Relaxed structures from a DFT study of these cases:
- the O-O pair (interstitial O) in Cu (Fm-3m); 108-site supercell
- interstitial O in Cu (Fm-3m); 108-site supercell

They can include metastable forms, forms that only their symmetry keeps from distorting, and reference structures, such as a clean host or a free molecule. Many lattices were held, and may come from another functional. Learned potentials proposed many of the starting structures, and made any amorphous part.

A supercell with interstitial O and interstitial O (108 Cu and 2 O atoms), relaxed in r2SCAN:
110
Lattice="0 0 10.7158 10.7158 0 0 0 10.7158 0" pbc="T T T"
Cu 0.025 1.611 1.811
Cu 3.595 1.748 1.798
Cu 7.085 1.734 1.818
O 0.006 3.572 1.792
Cu 1.974 3.572 1.788
Cu 5.328 3.572 1.817
Cu 3.595 5.396 1.798
Cu 7.085 5.41 1.818
Cu 0.025 5.533 1.811
Cu 1.818 7.179 1.793
Cu 5.344 7.169 1.795
Cu 8.906 7.185 1.81
Cu 0.008 8.93 1.794
Cu 3.579 8.93 1.791
Cu 7.123 8.93 1.797
Cu 1.818 10.681 1.793
Cu 5.344 10.69 1.795
Cu 8.906 10.675 1.81
Cu 8.712 3.572 2.004
Cu 8.898 1.734 3.631
Cu 1.818 1.757 3.604
Cu 5.341 1.758 3.598
Cu 3.597 3.572 3.61
Cu 1.818 5.386 3.604
Cu 5.341 5.386 3.598
Cu 8.898 5.41 3.631
Cu 0.007 7.179 3.604
Cu 3.579 7.164 3.586
Cu 7.125 7.17 3.591
Cu 1.8 8.93 3.586
Cu 5.35 8.93 3.585
Cu 8.919 8.93 3.592
Cu 0.007 10.681 3.604
Cu 3.579 10.695 3.586
Cu 7.125 10.69 3.591
Cu 7.058 3.572 3.657
Cu 0.002 3.572 3.76
Cu 0.012 1.748 5.381
Cu 3.581 1.766 5.367
Cu 7.118 1.758 5.375
Cu 1.824 3.572 5.383
Cu 5.337 3.572 5.379
Cu 8.898 3.572 5.388
Cu 0.012 5.396 5.381
Cu 3.581 5.378 5.367
Cu 7.118 5.386 5.375
Cu 1.8 7.164 5.365
Cu 5.35 7.163 5.366
Cu 8.921 7.169 5.372
Cu 0.005 8.93 5.365
Cu 3.577 8.93 5.363
Cu 7.131 8.93 5.366
Cu 1.8 10.695 5.365
Cu 5.35 10.697 5.366
Cu 8.921 10.69 5.372
Cu 8.918 1.748 7.121
Cu 1.812 1.758 7.127
Cu 5.349 1.766 7.135
Cu 0.032 3.572 7.114
Cu 3.593 3.572 7.123
Cu 7.106 3.572 7.119
Cu 1.812 5.386 7.127
Cu 5.349 5.378 7.135
Cu 8.918 5.396 7.121
Cu 0.009 7.169 7.13
Cu 3.58 7.163 7.136
Cu 7.13 7.164 7.137
Cu 1.799 8.93 7.136
Cu 5.352 8.93 7.138
Cu 8.924 8.93 7.136
Cu 0.009 10.69 7.13
Cu 3.58 10.697 7.136
Cu 7.13 10.695 7.137
Cu 8.928 3.572 8.742
Cu 1.871 3.572 8.844
Cu 0.032 1.734 8.871
Cu 3.589 1.758 8.904
Cu 7.112 1.757 8.897
Cu 5.333 3.572 8.892
Cu 0.032 5.41 8.871
Cu 3.589 5.386 8.904
Cu 7.112 5.386 8.897
Cu 1.805 7.17 8.911
Cu 5.351 7.164 8.916
Cu 8.923 7.179 8.898
Cu 0.011 8.93 8.909
Cu 3.58 8.93 8.917
Cu 7.13 8.93 8.916
Cu 1.805 10.69 8.911
Cu 5.351 10.695 8.916
Cu 8.923 10.681 8.898
Cu 0.218 3.572 10.498
Cu 8.905 1.611 10.691
Cu 1.845 1.734 10.684
Cu 5.335 1.748 10.704
Cu 3.602 3.572 10.684
Cu 6.956 3.572 10.714
O 8.923 3.572 10.709
Cu 1.845 5.41 10.684
Cu 5.335 5.396 10.704
Cu 8.905 5.533 10.691
Cu 0.024 7.185 10.692
Cu 3.586 7.169 10.707
Cu 7.112 7.179 10.709
Cu 1.806 8.93 10.705
Cu 5.35 8.93 10.71
Cu 8.922 8.93 10.708
Cu 0.024 10.675 10.692
Cu 3.586 10.69 10.707
Cu 7.112 10.681 10.709

A supercell with interstitial O and interstitial O (108 Cu and 2 O atoms), relaxed in r2SCAN:
110
Lattice="0 0 10.7158 10.7158 0 0 0 10.7158 0" pbc="T T T"
Cu 1.874 0 1.786
Cu 5.358 0 1.786
Cu 8.842 0 1.786
Cu 0 1.535 1.786
Cu 3.614 1.766 1.786
Cu 7.102 1.766 1.786
O 0 3.492 1.786
Cu 1.985 3.574 1.786
Cu 5.358 3.557 1.786
Cu 8.731 3.574 1.786
Cu 0 5.358 1.786
Cu 3.639 5.358 1.786
Cu 7.076 5.358 1.786
Cu 1.985 7.142 1.786
Cu 8.731 7.142 1.786
O 0 7.224 1.786
Cu 5.358 7.158 1.786
Cu 3.614 8.95 1.786
Cu 7.102 8.95 1.786
Cu 0 9.181 1.786
Cu 3.592 0 3.593
Cu 7.124 0 3.593
Cu 1.818 1.772 3.603
Cu 5.358 1.772 3.59
Cu 8.898 1.772 3.603
Cu 3.611 3.559 3.61
Cu 7.105 3.559 3.61
Cu 1.847 5.358 3.633
Cu 5.358 5.358 3.6
Cu 8.869 5.358 3.633
Cu 3.611 7.156 3.61
Cu 7.105 7.156 3.61
Cu 1.818 8.944 3.603
Cu 5.358 8.944 3.59
Cu 8.898 8.944 3.603
Cu 0 0 3.659
Cu 0 3.574 3.771
Cu 0 7.142 3.771
Cu 1.807 0 5.378
Cu 5.358 0 5.372
Cu 8.909 0 5.378
Cu 0 1.766 5.4
Cu 3.589 1.776 5.375
Cu 7.127 1.776 5.375
Cu 1.824 3.559 5.397
Cu 5.358 3.56 5.378
Cu 8.892 3.559 5.397
Cu 0 5.358 5.425
Cu 3.599 5.358 5.385
Cu 7.117 5.358 5.385
Cu 1.824 7.156 5.397
Cu 5.358 7.156 5.378
Cu 8.892 7.156 5.397
Cu 3.589 8.94 5.375
Cu 7.127 8.94 5.375
Cu 0 8.95 5.4
Cu 0 0 7.144
Cu 3.587 0 7.144
Cu 7.129 0 7.144
Cu 1.804 1.772 7.144
Cu 5.358 1.774 7.144
Cu 8.911 1.772 7.144
Cu 0 3.557 7.144
Cu 3.592 3.56 7.144
Cu 7.123 3.56 7.144
Cu 1.814 5.358 7.144
Cu 5.358 5.358 7.144
Cu 8.902 5.358 7.144
Cu 0 7.158 7.144
Cu 3.592 7.156 7.144
Cu 7.123 7.156 7.144
Cu 1.804 8.944 7.144
Cu 5.358 8.942 7.144
Cu 8.911 8.944 7.144
Cu 1.807 0 8.91
Cu 5.358 0 8.915
Cu 8.909 0 8.91
Cu 0 1.766 8.888
Cu 3.589 1.776 8.912
Cu 7.127 1.776 8.912
Cu 1.824 3.559 8.891
Cu 5.358 3.56 8.909
Cu 8.892 3.559 8.891
Cu 0 5.358 8.862
Cu 3.599 5.358 8.903
Cu 7.117 5.358 8.903
Cu 1.824 7.156 8.891
Cu 5.358 7.156 8.909
Cu 8.892 7.156 8.891
Cu 3.589 8.94 8.912
Cu 7.127 8.94 8.912
Cu 0 8.95 8.888
Cu 0 3.574 10.517
Cu 0 7.142 10.517
Cu 0 0 10.628
Cu 3.592 0 10.695
Cu 7.124 0 10.695
Cu 1.818 1.772 10.684
Cu 5.358 1.772 10.697
Cu 8.898 1.772 10.684
Cu 3.611 3.559 10.678
Cu 7.105 3.559 10.678
Cu 1.847 5.358 10.655
Cu 5.358 5.358 10.688
Cu 8.869 5.358 10.655
Cu 3.611 7.156 10.678
Cu 7.105 7.156 10.678
Cu 1.818 8.944 10.684
Cu 5.358 8.944 10.697
Cu 8.898 8.944 10.684

A supercell with interstitial O and interstitial O (108 Cu and 2 O atoms), relaxed in r2SCAN:
110
Lattice="0 0 10.7158 10.7158 0 0 0 10.7158 0" pbc="T T T"
Cu 1.821 10.688 1.588
Cu 10.665 1.594 1.735
Cu 3.632 1.779 1.757
Cu 7.12 1.77 1.774
O 0.019 3.543 1.804
Cu 1.984 3.6 1.751
Cu 5.374 3.585 1.774
Cu 8.757 3.584 1.777
Cu 3.619 5.391 1.773
Cu 7.119 5.387 1.779
Cu 10.706 5.518 1.776
Cu 1.815 7.144 1.757
Cu 5.369 7.147 1.776
Cu 8.897 7.158 1.776
Cu 3.605 8.909 1.762
Cu 7.13 8.912 1.774
Cu 10.695 8.908 1.765
Cu 5.386 10.701 1.76
Cu 8.867 10.676 1.761
O 1.767 0.029 3.553
Cu 5.382 1.802 3.584
Cu 8.87 1.793 3.601
Cu 1.837 1.978 3.623
Cu 3.635 3.612 3.597
Cu 7.116 3.587 3.598
Cu 1.807 5.38 3.593
Cu 5.372 5.376 3.584
Cu 8.897 5.378 3.596
Cu 3.605 7.13 3.582
Cu 7.133 7.141 3.582
Cu 10.687 7.144 3.601
Cu 1.796 8.77 3.581
Cu 5.382 8.9 3.579
Cu 8.883 8.897 3.585
Cu 3.745 10.704 3.581
Cu 7.127 10.703 3.584
Cu 10.518 10.688 3.607
Cu 10.681 3.6 3.77
Cu 3.611 1.801 5.397
Cu 7.128 1.789 5.384
Cu 10.687 1.779 5.418
Cu 1.811 3.612 5.421
Cu 5.37 3.586 5.38
Cu 8.886 3.582 5.403
Cu 3.594 5.371 5.38
Cu 7.133 5.369 5.377
Cu 10.703 5.391 5.405
Cu 1.796 7.13 5.391
Cu 5.367 7.141 5.374
Cu 8.909 7.144 5.379
Cu 3.598 8.908 5.384
Cu 7.133 8.916 5.378
Cu 10.692 8.909 5.391
Cu 5.382 10.706 5.391
Cu 8.885 10.706 5.402
Cu 1.795 10.704 5.531
Cu 1.798 1.802 7.168
Cu 5.37 1.788 7.156
Cu 8.904 1.783 7.16
Cu 3.594 3.586 7.156
Cu 7.131 3.582 7.154
Cu 10.704 3.585 7.16
Cu 1.798 5.376 7.158
Cu 5.365 5.367 7.151
Cu 8.909 5.372 7.154
Cu 3.588 7.141 7.153
Cu 7.136 7.144 7.152
Cu 10.706 7.147 7.155
Cu 1.793 8.9 7.168
Cu 5.368 8.918 7.154
Cu 8.911 8.919 7.155
Cu 3.605 10.706 7.168
Cu 7.133 10.706 7.157
Cu 10.69 10.701 7.172
Cu 3.598 1.789 8.914
Cu 7.132 1.784 8.918
Cu 10.703 1.77 8.906
Cu 1.812 3.587 8.902
Cu 5.369 3.582 8.917
Cu 8.896 3.582 8.905
Cu 3.591 5.369 8.919
Cu 7.134 5.37 8.92
Cu 10.709 5.387 8.905
Cu 1.796 7.141 8.919
Cu 5.366 7.144 8.922
Cu 8.913 7.147 8.921
Cu 3.592 8.916 8.919
Cu 7.136 8.921 8.922
Cu 10.704 8.912 8.916
Cu 1.798 10.703 8.913
Cu 5.371 10.706 8.919
Cu 8.908 10.702 8.918
Cu 10.707 3.584 10.543
Cu 1.815 1.793 10.656
Cu 5.374 1.783 10.69
Cu 8.891 1.771 10.677
Cu 3.617 3.582 10.672
Cu 7.119 3.582 10.682
Cu 1.81 5.378 10.683
Cu 5.368 5.372 10.695
Cu 8.904 5.38 10.69
Cu 3.593 7.144 10.695
Cu 7.135 7.147 10.699
Cu 10.706 7.158 10.683
Cu 1.799 8.897 10.669
Cu 5.369 8.919 10.697
Cu 8.907 8.917 10.693
Cu 3.616 10.706 10.671
Cu 7.132 10.702 10.694
Cu 10.691 10.676 10.653
